Relaxed structures: amorphous SiO2/HfO2 with an oxide layer of 75% P and 25% Mg

Each slab has the added oxide between SiO2 below and HfO2 above. Learned potentials melted, quenched and relaxed it. DFT then relaxed only its middle, for up to 12 steps.

A slab (Hf24Mg2O113P6Si24), relaxed in r2SCAN:
169
Lattice="10.5 0 0 0 10.5 0 0 0 30" pbc="T T F"
O 0.493 5.216 5.243
O 2.573 7.153 5.431
O 10.473 7.84 5.686
O 10.097 2.412 5.847
Si 1.056 6.641 5.869
O 5.292 7.533 5.951
O 3.752 9.564 5.983
O 7.954 8.522 6.096
Si 0.107 3.94 6.235
O 7.368 5.939 6.311
Si 3.743 7.962 6.283
O 5.491 1.182 6.449
Si 6.806 7.455 6.566
Si 9.496 8.738 6.638
O 10.063 10.273 6.573
O 2.925 1.389 6.722
Si 4.159 0.345 6.875
O 1.523 3.655 6.939
O 8.011 1.134 6.983
Si 9.605 1.288 6.955
O 6.892 3.44 7.103
O 9.396 4.462 7.173
Si 7.82 4.749 7.336
Si 6.64 1.864 7.381
O 1.114 6.364 7.461
Si 2.595 2.684 7.613
O 3.295 7.754 7.848
O 3.906 3.559 7.932
O 6.683 7.696 8.178
O 9.544 8.254 8.2
O 10.08 1.79 8.449
O 5.128 5.672 8.4
O 4.412 10.347 8.412
Si 2.109 6.927 8.593
O 6.284 1.548 8.946
O 7.615 5.301 8.855
O 2.072 2.208 9.049
Si 4.027 4.717 9.053
Si 6.416 6.373 9.063
O 2.709 5.617 9.305
O 0.789 10.211 9.273
Si 0.762 1.334 9.427
Si 10.494 8.793 9.459
Si 5.269 0.487 9.624
O 1.215 7.75 9.648
O 4.321 4.156 10.546
O 6.067 9.878 10.527
O 4.222 1.199 10.615
O 6.344 6.707 10.626
O 9.578 8.915 10.802
O 0.452 1.796 10.907
O 7.425 3.738 12.001
Si 6.179 9.605 12.124
Si 3.988 1.281 12.207
Si 4.151 4.251 12.168
Si 6.154 6.572 12.21
O 2.672 7.247 12.32
Si 9.358 9.448 12.319
Si 0.813 1.402 12.418
O 2.413 1.003 12.523
O 0.43 5.3 12.632
O 5.084 5.481 12.643
O 5.689 8.104 12.616
O 7.753 9.713 12.551
O 10.252 0.209 12.724
O 4.446 2.74 12.721
O 4.952 0.029 12.794
O 2.762 4.678 12.869
Si 1.851 6.05 12.94
O 7.473 6.055 13.06
P 7.67 4.468 13.238
O 0.427 2.641 13.316
O 9.948 8.285 13.352
Mg 3.531 8.577 13.493
Si 0.117 4.153 13.788
O 8.989 4.303 13.985
O 1.732 9.304 14.044
P 0.688 8.289 14.325
O 6.665 3.984 14.377
O 1.262 6.87 14.399
O 0.78 4.387 15.167
O 4.446 8.729 15.167
O 0.026 8.661 15.713
O 4.764 3.768 15.851
P 6.274 3.979 15.904
O 4.338 0.568 16.108
P 4.363 9.537 16.434
O 6.727 5.306 16.502
O 6.815 2.754 16.667
Mg 1.37 4.444 16.896
O 9.266 6.823 16.902
P 9.703 8.289 16.997
O 8.464 9.151 17.078
Hf 4.466 2.236 17.233
O 3.026 9.21 17.177
O 2.684 3.063 17.412
O 5.557 9.274 17.363
O 2.108 6.117 17.453
Hf 7.734 6.172 18.102
O 0.162 8.533 18.161
O 5.801 1.007 18.645
O 5.314 3.617 18.614
O 0.425 3.908 18.613
O 3.234 0.914 18.704
O 8.349 0.923 18.664
O 4.146 7.008 18.669
Hf 7.19 9.757 18.662
O 0.714 0.782 18.814
O 8.086 4.347 18.794
P 2.727 6.419 18.77
Hf 2.076 9.662 18.892
O 6.753 7.676 18.965
Hf 7.211 2.567 19.058
Hf 1.82 2.466 19.168
O 1.927 7.536 19.516
O 9.035 6.389 19.619
O 2.894 5.155 19.672
O 8.82 9.351 20.039
Hf 9.742 0.716 20.241
Hf 9.808 4.343 20.188
Hf 5.129 7.837 20.223
O 3.653 9.416 20.181
Hf 4.579 0.787 20.293
Hf 10.34 7.74 20.289
Hf 4.582 4.204 20.351
O 3.389 2.551 20.534
O 8.688 2.555 20.485
O 6.107 9.667 20.601
O 0.81 9.585 20.73
O 0.642 2.544 20.813
O 5.984 2.512 20.782
O 5.689 5.94 20.764
O 0.56 5.908 20.876
O 4.779 0.762 22.413
O 10.029 0.759 22.409
O 4.779 4.266 22.416
O 10.03 4.261 22.405
O 4.778 7.762 22.416
O 10.028 7.76 22.406
O 2.059 0.759 22.613
O 7.308 0.758 22.599
O 2.06 4.258 22.61
O 7.309 4.259 22.601
O 2.059 7.761 22.611
O 7.305 7.757 22.607
Hf 0.946 2.508 22.895
Hf 6.194 2.508 22.891
Hf 0.946 6.009 22.891
Hf 6.191 6.006 22.898
Hf 0.945 9.508 22.894
Hf 6.194 9.509 22.893
Hf 3.533 0.759 24.001
Hf 8.78 0.756 23.991
Hf 3.531 4.258 24.002
Hf 8.782 4.256 23.99
Hf 3.531 7.759 24.003
Hf 8.783 7.755 23.992
O 2.386 2.509 24.427
O 4.829 2.512 24.367
O 7.635 2.506 24.414
O 10.077 2.511 24.365
O 2.385 6.009 24.422
O 4.828 6.01 24.377
O 7.636 6.005 24.42
O 10.078 6.006 24.362
O 2.387 9.509 24.426
O 4.83 9.511 24.372
O 7.637 9.51 24.415
O 10.078 9.505 24.366

A slab (Hf24Mg2O113P6Si24), relaxed in r2SCAN:
169
Lattice="10.5 0 0 0 10.5 0 0 0 30" pbc="T T F"
O 1.396 0.926 5.371
O 4.021 1.155 5.413
O 2.792 8.955 5.418
O 6.609 2.054 5.567
O 0.823 3.657 5.677
Si 2.76 0.124 5.832
O 9.337 1.757 5.819
O 4.731 3.863 5.941
O 4.261 6.503 5.868
Si 0.438 2.083 6.061
Si 5.057 2.26 6.099
Si 2.963 7.455 6.249
O 1.676 6.366 6.266
O 9.622 5.495 6.478
Si 7.914 2.068 6.572
Si 0.707 5.04 6.615
Si 5.08 5.308 6.666
O 6.716 5.609 6.679
Si 8.201 5.135 7.248
O 8.079 3.522 7.276
O 9.852 9.993 7.448
O 2.84 0.066 7.451
O 0.707 1.94 7.643
O 5.08 1.998 7.712
O 3.342 8.028 7.726
O 7.493 1.018 7.762
O 5.368 9.921 8.025
O 1.086 4.467 8.127
O 4.499 5.243 8.196
Si 3.788 9.513 8.219
Si 6.01 0.874 8.441
O 8.447 5.785 8.705
Si 0.792 3.009 8.846
Si 9.987 9.479 8.874
O 0.888 8.561 9.096
O 8.852 8.382 9.458
O 9.935 2.92 9.741
Si 3.997 5.725 9.666
O 2.475 6.278 9.692
Si 8.96 6.822 9.814
O 3.478 9.646 9.775
O 1.909 2.441 9.92
O 6.031 1.001 10.039
O 9.928 0.199 10.142
Si 1.311 7.363 10.083
O 10.47 6.485 10.361
O 4.871 6.911 10.429
Si 9.643 1.662 10.732
O 4.201 4.44 10.678
O 7.966 6.497 11.064
Si 2.919 9.427 11.24
O 8.165 1.966 11.313
Si 6.641 1.442 11.447
Si 1.88 1.845 11.424
O 1.882 8.189 11.387
O 2.283 0.317 11.717
Si 4.773 7.484 11.939
O 0.308 1.928 12.023
O 5.651 2.595 12.017
Si 4.324 3.507 11.977
O 4.249 8.995 12.094
O 2.948 2.72 12.246
O 6.699 0.153 12.447
Si 7.715 7.103 12.49
O 3.631 6.616 12.747
O 8.407 8.543 12.748
O 6.137 7.27 12.772
Si 7.876 9.972 13.306
O 4.424 4.39 13.381
O 9.061 0.505 13.52
O 8.314 5.981 13.551
O 2.072 5.242 13.942
P 3.595 5.593 13.882
Hf 10.427 1.545 14.466
O 1.96 1.389 14.707
O 0.254 3.526 14.775
O 7.191 9.543 14.769
Si 0.947 4.924 15.123
P 8.662 5.913 15.058
O 10.227 6.104 15.13
O 4.178 6.066 15.169
O 0.319 10.01 15.266
O 2.163 8.153 15.517
O 7.917 7.247 15.583
O 8.178 4.772 15.823
O 4.263 1.418 15.864
P 2.811 1.4 15.982
O 8.877 1.786 15.95
P 7.502 8.698 16.006
P 1.331 9.259 16.081
O 1.838 5.14 16.467
Mg 3.258 6.858 16.657
O 8.717 9.219 16.728
O 2.354 10.391 16.68
O 6.238 8.671 16.845
O 2.145 2.396 16.961
P 8.679 2.159 17.397
O 0.78 8.728 17.468
O 7.551 3.117 17.919
O 9.987 2.692 17.996
O 8.225 0.867 18.216
Hf 2.326 4.041 18.175
O 3.927 5.562 18.268
O 3.839 8.206 18.26
O 4.17 3.101 18.533
Hf 9.421 9.538 18.595
O 4.054 0.247 18.653
O 0.544 5.031 18.744
O 7.389 5.689 18.682
O 0.54 0.289 18.756
Hf 5.777 4.33 18.832
Hf 5.575 9.296 18.754
Hf 2.306 9.648 18.843
Mg 9.12 4.39 18.916
O 7.537 8.919 19.138
O 9.646 7.83 19.596
O 2.047 2.71 19.81
Hf 4.017 1.703 20.017
Hf 3.855 6.769 19.969
O 2.033 7.941 19.954
Hf 7.548 1.569 20.148
Hf 0.318 1.74 20.107
Hf 0.563 6.455 20.103
Hf 7.656 7.054 20.061
O 5.601 7.856 20.138
O 5.951 2.792 20.161
O 9.106 2.82 20.344
O 5.838 0.231 20.41
O 9.203 0.179 20.528
O 5.479 5.361 20.487
O 2.354 0.25 20.561
O 2.364 5.44 20.554
O 9.196 5.59 20.595
O 0.489 1.384 22.176
O 3.999 1.384 22.178
O 7.489 1.385 22.179
O 0.494 6.635 22.175
O 3.997 6.633 22.177
O 7.491 6.635 22.177
O 0.494 4.104 22.365
O 3.996 4.103 22.367
O 7.498 4.104 22.369
O 0.489 9.355 22.379
O 3.993 9.354 22.376
O 7.488 9.353 22.378
Hf 2.245 5.218 22.654
Hf 5.746 5.221 22.654
Hf 9.245 5.219 22.655
Hf 2.241 10.466 22.66
Hf 5.741 10.471 22.665
Hf 9.238 10.467 22.662
Hf 0.492 2.631 23.759
Hf 3.993 2.632 23.761
Hf 7.494 2.633 23.762
Hf 0.49 7.878 23.765
Hf 3.992 7.879 23.765
Hf 7.488 7.878 23.766
O 2.242 1.332 24.132
O 5.742 1.336 24.141
O 9.239 1.333 24.135
O 2.241 6.579 24.131
O 5.742 6.581 24.136
O 9.242 6.581 24.134
O 2.242 3.774 24.178
O 5.744 3.779 24.18
O 9.246 3.777 24.184
O 2.241 9.022 24.188
O 5.739 9.025 24.194
O 9.237 9.023 24.189

A slab (Hf24Mg2O113P6Si24), relaxed in r2SCAN:
169
Lattice="10.5 0 0 0 10.5 0 0 0 30" pbc="T T F"
O 1.267 0.123 5.357
O 2.345 2.781 5.529
O 0.49 7.967 5.461
O 6.557 0.323 5.551
O 9.202 10.196 5.598
O 3.813 0.568 5.669
O 9.549 5.747 5.849
Si 0.176 9.542 5.929
Si 2.338 1.19 5.986
O 1.743 5.409 6.014
O 5.148 8.707 5.958
O 7.135 4.186 6.175
O 4.388 4.452 6.242
Si 0.481 6.482 6.247
Si 5.132 10.328 6.214
O 7.004 6.656 6.27
Si 2.765 4.144 6.384
Si 7.849 10.387 6.482
Si 8.097 5.47 6.55
Si 6.256 7.944 6.889
Si 5.749 4.013 7.065
O 7.51 8.94 7.153
O 0.181 9.492 7.543
O 1.971 1.234 7.57
O 5.652 2.505 7.619
O 7.8 0.941 7.744
O 5.297 0.058 7.84
O 0.517 6.892 7.821
O 2.685 3.723 7.954
O 8.501 5.274 8.126
O 5.387 7.601 8.22
Si 6.307 1.23 8.391
O 5.978 4.854 8.456
Si 0.326 8.301 8.611
Si 2.272 2.344 8.699
Si 5.584 6.303 9.232
O 9.461 8.249 9.426
O 1.589 8.681 9.521
O 3.595 1.88 9.59
Si 8.204 5.239 9.792
O 6.129 1.493 9.95
O 1.2 2.469 9.867
O 6.945 6.255 10.101
O 4.306 6.515 10.201
O 8.04 3.646 10.346
Si 4.794 2.151 10.579
O 9.606 1.502 10.74
O 9.262 6.088 10.768
Si 9.371 7.742 10.965
O 5.026 3.739 11.065
Si 1.538 9.024 11.11
Si 0.66 1.624 11.162
O 1.35 0.148 11.307
Si 8.353 2.309 11.358
O 8.247 8.76 11.538
O 2.964 8.486 11.637
Si 3.944 7.186 11.651
O 0.29 8.143 11.692
O 7.5 0.973 11.896
O 4.733 1.78 12.214
O 3.09 5.983 12.38
O 5.261 7.549 12.439
O 0.759 2.552 12.504
Si 7.914 10.002 12.544
P 5.019 3.3 12.613
O 8.734 3.089 12.735
O 3.681 3.744 13.252
O 6.227 3.686 13.35
O 9.287 10.3 13.391
O 6.781 9.347 13.5
Si 10.127 3 13.635
O 7.442 6.614 13.596
P 3.223 5.23 13.736
Si 6.306 7.718 13.705
Mg 7.947 4.819 13.897
O 1.861 4.999 14.272
O 9.937 4.399 14.389
O 4.304 5.802 14.568
O 10.091 1.751 14.675
P 9.267 0.432 14.866
O 5.613 7.91 15.14
O 7.848 0.721 15.229
Mg 6.337 9.849 15.744
O 10.104 10.015 15.719
Hf 0.819 5.079 16.129
O 0.1 6.854 16.305
Hf 4.671 6.684 16.601
O 2.949 5.061 16.66
O 7.848 8.93 16.697
O 4.685 10.292 16.651
O 10.432 3.639 16.932
O 6.104 5.153 16.948
O 3.399 8.174 17.038
Hf 9.813 8.472 17.096
P 3.745 9.609 17.652
O 5.857 7.65 17.768
O 2.398 10.307 17.869
Si 7.255 8.257 18.082
P 2.945 4.81 18.215
P 6.699 4.68 18.299
O 8.255 4.727 18.291
O 8.561 7.349 18.439
O 1.516 5.298 18.55
O 6.195 3.301 18.629
O 3.272 3.386 18.563
O 3.976 5.821 18.733
O 10.349 9.382 18.705
Hf 9.865 3.23 18.842
O 4.402 9.481 19.023
O 0.958 2.106 19.143
O 7.243 9.394 19.225
O 8.433 2.068 19.284
O 6.435 5.722 19.452
Hf 1.251 0.297 19.64
O 10.087 4.676 20.212
O 5.138 1.235 20.319
Hf 8.441 5.909 20.288
Hf 6.839 2.401 20.491
Hf 3.57 2.592 20.508
O 10.205 7.312 20.524
Hf 9.1 9.196 20.484
Hf 1.157 5.944 20.65
Hf 5.728 9.703 20.619
O 10.276 0.14 20.906
O 5.024 3.868 20.917
Hf 4.61 5.998 20.878
O 5.252 7.783 20.879
O 2.635 0.77 20.986
O 2.733 7.081 20.977
O 7.475 0.387 21.124
O 7.737 4.156 21.113
O 2.453 4.272 21.064
O 7.832 7.648 21.146
O 1.091 2.341 22.712
O 6.337 2.347 22.718
O 1.082 5.845 22.716
O 6.334 5.841 22.703
O 1.084 9.336 22.718
O 6.337 9.337 22.711
O 3.615 2.34 22.911
O 8.863 2.344 22.906
O 3.608 5.841 22.905
O 8.861 5.844 22.915
O 3.612 9.339 22.906
O 8.862 9.345 22.919
Hf 2.499 0.59 23.197
Hf 7.75 0.594 23.202
Hf 2.498 4.09 23.195
Hf 7.747 4.094 23.196
Hf 2.494 7.591 23.2
Hf 7.749 7.593 23.196
Hf 5.083 2.341 24.301
Hf 10.334 2.343 24.295
Hf 5.085 5.84 24.288
Hf 10.332 5.842 24.303
Hf 5.083 9.338 24.294
Hf 10.335 9.342 24.305
O 1.128 0.592 24.668
O 3.937 0.589 24.724
O 6.376 0.59 24.669
O 9.188 0.599 24.73
O 1.127 4.094 24.668
O 3.936 4.092 24.722
O 6.377 4.097 24.668
O 9.185 4.091 24.725
O 1.126 7.593 24.678
O 3.936 7.59 24.721
O 6.376 7.587 24.664
O 9.184 7.594 24.73

A slab (Hf24Mg2O113P6Si24), relaxed in r2SCAN:
169
Lattice="10.5 0 0 0 10.5 0 0 0 30" pbc="T T F"
O 7.506 3.908 5.27
O 10.264 2.8 5.548
O 5.923 6.235 5.46
Si 6.281 4.722 6.031
Si 8.931 3.667 6.056
O 4.933 3.802 6.103
O 3.517 6.931 6.089
O 5.306 8.948 6.102
O 1.143 0.468 6.178
O 2.437 2.69 6.184
Si 5.055 7.336 6.326
O 4.754 1.205 6.396
O 9.44 5.187 6.366
Si 0.943 2.064 6.463
O 1.452 8.335 6.584
Si 3.985 2.627 6.733
O 1.377 5.684 6.909
Si 2.263 7.018 7.092
Si 4.836 10.209 7.06
Si 1.723 9.815 7.163
O 8.547 2.899 7.439
O 6.855 5.044 7.521
O 3.308 9.922 7.488
Si 10.419 5.594 7.588
O 5.298 7.05 7.913
O 0.447 2.175 8.033
O 3.798 2.827 8.337
O 10.167 6.987 8.364
O 5.816 10.239 8.366
Si 6.586 6.3 8.505
Si 9.658 3 8.618
O 7.691 7.498 8.57
O 1.031 9.946 8.584
O 2.628 7.058 8.673
O 10.247 4.505 8.77
Si 9.055 7.77 9.299
O 8.559 9.41 9.494
Si 6.941 9.957 9.545
Si 3.438 2.286 9.843
O 2.594 0.91 9.918
O 9.165 2.6 10.059
O 6.621 5.842 10.071
Si 1.579 10.179 10.113
O 7.246 0.902 10.328
Si 2.539 7.178 10.281
O 2.614 3.541 10.422
O 1.423 6.038 10.623
O 2.182 8.737 10.557
O 4.789 1.85 10.657
O 9.031 6.951 10.677
O 5.81 9.603 10.716
Si 5.814 0.724 11.199
Si 7.762 6.069 11.243
O 0.509 0.1 11.327
Si 1.659 4.559 11.253
O 3.78 6.717 11.262
Mg 8.932 0.463 11.608
Si 9.256 3.324 11.579
O 0.275 3.89 11.587
O 8.265 4.624 11.688
O 8.452 9.211 12.308
O 7.181 7.035 12.436
O 8.909 2.13 12.512
O 2.538 4.816 12.621
O 6.04 0.788 12.771
Si 3.583 6.098 12.785
Si 1.11 0.264 12.976
O 2.081 1.486 13.048
O 1.69 9.296 13.227
O 4.253 9.462 13.248
P 7.827 8.239 13.253
O 4.9 5.469 13.515
O 2.96 7.19 13.756
Si 5.521 10.217 13.894
O 10.309 0.26 13.989
Mg 2.276 3.15 13.958
Si 2.985 8.793 14.048
O 6.639 8.964 14.022
O 0.468 3.667 14.292
O 8.585 7.681 14.422
O 3.651 3.886 15.01
P 4.78 4.862 15.021
O 5.374 0.398 15.296
O 6.126 4.168 15.283
O 9.358 2.035 15.375
P 9.882 0.549 15.487
P 10.151 3.436 15.515
O 3.038 9.204 15.565
O 9.052 4.443 15.721
O 8.752 10.12 15.836
O 4.607 6.017 15.977
Hf 7.465 8.324 16.227
O 0.556 0.568 16.438
O 5.565 8.52 16.561
O 0.564 3.335 16.743
O 7.394 6.454 16.717
O 3.197 1.508 16.801
Hf 7.329 4.513 16.841
Hf 4.228 10.29 16.867
O 8.023 2.575 17.545
Hf 1.633 1.957 17.786
Hf 4.482 7.127 17.786
O 7.883 8.644 18.206
O 3.281 8.728 18.177
O 3.221 5.769 18.43
O 5.511 10.481 18.436
O 6.153 4.436 18.47
O 9.763 6.849 18.552
P 8.825 2.725 18.814
O 10.087 1.765 18.906
O 9.235 4.202 18.87
O 2.319 0.564 19.139
P 9.044 8.098 19.068
O 9.973 9.318 19.2
O 5.513 7.627 19.394
O 2.256 3.124 19.47
Hf 2.326 9.093 19.958
Hf 5.929 9.446 19.96
O 8.053 2.206 20.05
Hf 2.506 5.372 20.17
O 1.838 7.269 20.209
O 4.905 2.111 20.312
Hf 5.989 3.788 20.278
Hf 9.473 0.426 20.446
Hf 9.384 5.682 20.356
O 8.5 7.583 20.416
Hf 3.081 1.695 20.599
O 4.06 9.86 20.846
O 7.74 10.067 20.83
O 4.302 4.711 20.892
O 7.714 4.748 20.931
O 0.637 4.85 20.877
O 0.822 10.216 21
O 2.513 6.082 22.538
O 6.011 6.087 22.537
O 9.517 6.083 22.541
O 2.514 0.835 22.554
O 6.015 0.839 22.554
O 9.515 0.834 22.555
O 2.514 3.553 22.738
O 6.016 3.558 22.741
O 9.518 3.553 22.736
O 2.513 8.808 22.745
O 6.016 8.811 22.748
O 9.514 8.807 22.745
Hf 0.766 4.67 23.02
Hf 4.264 4.669 23.019
Hf 7.768 4.669 23.017
Hf 0.764 9.922 23.036
Hf 4.264 9.922 23.036
Hf 7.766 9.923 23.038
Hf 2.515 2.085 24.136
Hf 6.016 2.087 24.135
Hf 9.517 2.087 24.135
Hf 2.513 7.328 24.127
Hf 6.014 7.329 24.127
Hf 9.514 7.331 24.128
O 0.768 0.788 24.512
O 4.266 0.787 24.511
O 7.766 0.79 24.513
O 0.767 6.033 24.496
O 4.263 6.032 24.495
O 7.763 6.035 24.491
O 0.765 3.232 24.554
O 4.264 3.23 24.552
O 7.768 3.232 24.55
O 0.762 8.475 24.558
O 4.263 8.473 24.556
O 7.765 8.475 24.56

A slab (Hf24Mg2O113P6Si24), relaxed in r2SCAN:
169
Lattice="10.5 0 0 0 10.5 0 0 0 30" pbc="T T F"
O 0.204 5.249 5.313
O 2.096 7.242 5.446
O 9.776 2.42 5.568
O 7.091 1.838 5.714
O 10 7.893 5.669
O 7.37 8.236 5.652
O 4.869 7.239 5.782
O 8.949 10.359 5.777
Si 0.604 6.722 5.934
Si 8.625 1.405 6.2
Si 10.411 3.842 6.15
Si 8.78 8.806 6.25
O 4.255 3.054 6.318
Si 3.409 7.758 6.291
O 3.461 9.398 6.316
Si 6.324 7.329 6.504
Si 5.748 2.313 6.601
O 1.421 3.504 6.733
O 7.015 5.874 6.693
O 5.224 0.851 7.122
O 9.135 4.276 7.063
Si 2.862 2.906 7.24
Si 3.783 0.12 7.347
O 2.651 1.291 7.309
O 6.499 3.457 7.473
Si 7.624 4.631 7.517
O 0.657 6.54 7.551
O 8.755 1.414 7.843
O 3.221 7.095 7.769
O 8.639 8.682 7.899
O 6.136 8.044 7.968
Si 1.826 6.92 8.592
O 3.176 3.6 8.698
O 3.758 9.966 8.808
Si 7.291 8.768 8.858
O 7.843 4.937 9.081
O 7.026 10.352 9.105
Si 8.108 1.007 9.255
O 1.597 8.412 9.264
O 1.975 5.757 9.687
Si 2.438 9.707 9.825
O 7.466 2.354 9.888
O 9.968 2.945 9.924
O 1.459 0.568 9.956
O 9.35 0.434 10.121
Si 8.426 3.665 10.076
Si 2.837 4.428 10.053
O 7.797 8.205 10.256
Si 0.091 1.426 10.412
O 4.202 4.873 10.815
O 1.988 3.563 11.144
O 5.476 8.702 11.323
O 2.992 9.239 11.308
O 6.659 6.309 11.397
Si 6.853 7.888 11.496
O 8.184 4.19 11.585
O 0.141 1.6 12.013
Si 4.125 8.479 12.18
Si 7.236 5.183 12.422
Si 4.364 5.287 12.391
O 4.008 6.894 12.508
Si 1.954 3.632 12.793
O 7.456 8.289 12.935
O 5.783 4.736 13.007
O 3.247 4.484 13.239
O 2.141 2.036 13.31
P 0.832 1.166 13.352
O 0.615 4.216 13.428
O 8.242 5.981 13.451
O 0.93 10.184 13.489
O 4.368 9.209 13.659
P 8.047 7.405 14.129
O 7.98 3.193 14.238
O 7.824 0.634 14.368
O 10.387 1.647 14.438
O 9.327 8.078 14.48
Mg 9.576 10.041 14.595
P 7.55 1.958 14.999
Hf 10.009 3.719 15.027
O 6.995 7.266 15.179
P 4.346 9.325 15.2
O 3.525 0.025 15.635
O 6.16 2.035 15.657
O 3.789 7.946 15.717
O 5.674 9.537 15.948
O 9.204 5.191 16.02
O 8.577 2.21 16.309
O 0.881 3.315 16.319
O 9.357 10.348 16.49
Hf 4.856 1.103 16.898
Mg 6.244 7.705 16.878
O 3.401 2.268 17.06
O 10.466 7.474 17.138
P 8.982 1.02 17.32
Si 3.301 7.708 17.306
O 2.092 8.855 17.445
O 2.666 6.303 17.595
Hf 9.232 5.867 17.837
O 7.053 6.242 17.873
Hf 1.706 2.679 17.981
P 0.721 8.408 18.065
O 7.71 0.799 18.163
O 10.12 1.622 18.171
O 4.656 7.963 18.189
O 10.415 9.545 18.641
O 0.214 4.585 18.692
O 5.053 0.744 18.876
O 5.617 4.23 18.886
O 2.777 3.917 19.134
O 1.973 0.973 19.21
Si 6.743 5.329 19.2
O 8.882 7.179 19.344
O 8.219 4.624 19.355
Hf 1.964 5.716 19.438
O 1.084 7.616 19.353
Hf 7.145 0.826 20.19
Hf 10.463 0.767 20.229
Hf 3.611 0.615 20.338
O 8.777 2.092 20.431
Hf 4.824 7.883 20.412
Hf 4.443 3.95 20.478
Hf 9.798 3.955 20.504
O 3.639 6.034 20.479
Hf 9.808 8.296 20.539
O 3.411 9.133 20.547
O 8.749 9.995 20.505
O 6.277 6.101 20.599
O 0.718 2.586 20.835
O 6.127 9.483 20.823
O 6.12 2.413 20.913
O 0.603 5.719 20.955
O 0.832 9.622 21.009
O 3.461 2.403 21.075
O 4.862 0.723 22.53
O 10.113 0.724 22.529
O 4.862 4.223 22.532
O 10.113 4.222 22.526
O 4.862 7.722 22.528
O 10.112 7.728 22.528
O 2.141 0.727 22.723
O 7.391 0.72 22.729
O 2.141 4.226 22.725
O 7.389 4.219 22.725
O 2.14 7.728 22.72
O 7.39 7.724 22.727
Hf 1.027 2.476 23.011
Hf 6.275 2.47 23.015
Hf 1.026 5.978 23.009
Hf 6.276 5.971 23.013
Hf 1.024 9.477 23.009
Hf 6.276 9.473 23.014
Hf 3.61 0.724 24.115
Hf 8.864 0.722 24.117
Hf 3.612 4.225 24.116
Hf 8.863 4.221 24.112
Hf 3.61 7.725 24.112
Hf 8.863 7.725 24.114
O 2.465 2.476 24.54
O 4.907 2.473 24.488
O 7.716 2.473 24.542
O 10.158 2.476 24.485
O 2.466 5.977 24.535
O 4.909 5.976 24.488
O 7.718 5.971 24.537
O 10.159 5.977 24.482
O 2.459 9.476 24.539
O 4.901 9.473 24.482
O 7.711 9.473 24.547
O 10.154 9.477 24.484
